Nb3Ru4Zn (R-3m)

This crystal was derived from V3Ru4Zn (R-3m; itself a constructed crystal) by replacing V by Nb.

Method
The DFT code relaxed the cell in r2SCAN, with the DFT code's soft PAW datasets, plane waves to 500 eV, Gaussian smearing of 0.1 eV. A copy was also relaxed with the hybrid HSE06, PBEsol and the machine-learned potential PET-OMat-S.

Computing times, on virtual CPUs of a shared AMD EPYC server
Method | k-points | One run
r2SCAN | 11×11×11 | 89 s on 1 CPU
PBEsol | 11×11×11 | 65 s on 1 CPU
r2SCAN+SOC | 11×11×11 | 62 s on 4 CPUs
HSE06 | 9×9×9 | 40 s on 12 CPUs
PET-OMat-S | n/a | under 1 s on 1 CPU
One run is the wall time to compute the 8-atom cell from scratch, at fixed geometry with those k-points, plus any analysis of its bands, orbitals and charges, which differs between methods.

HSE06 tends to make a metal's bands too wide and its moments too large, so a GGA is often nearer to measurement. The density of states is a broadened average over interpolated bands, and can be 20% or more from the value at the Fermi level itself.

Structure
The crystal is trigonal, R-3m (No. 166, hexagonal axes), with a = 4.400 Å, c = 21.664 Å. Its sites are Nb 3a (0, 0, 0), 6c (0, 0, 0.2454); Zn 3b (0, 0, 1/2); Ru 6c (0, 0, 0.1238), 6c (0, 0, 0.3741).

Properties
Property | r2SCAN | HSE06 | PBEsol | PET-OMat-S
Formation energy (eV/atom) | −0.369 | −0.501 | −0.290 | −0.265
Volume per atom (Å³) | 15.13 | 14.95 | 14.86 | 15.52
Bulk modulus (GPa) | 244 | n/a | 250 | 214
Density of states at E_F (states/eV per atom) | 0.50 | 0.26 | 0.54 | n/a
Shear modulus (GPa) | 98 | n/a | 95 | 71
Debye temperature from elasticity (K) | 418 | n/a | 410 | 357
Highest phonon at Γ (cm⁻¹) | n/a | n/a | 227 | 207

It has no band gap in r2SCAN, and the states at the Fermi level are mainly Ru d and Nb d. It has none in HSE06 either.

Stability
At 0 K, PBEsol finds no imaginary vibration at the zone centre.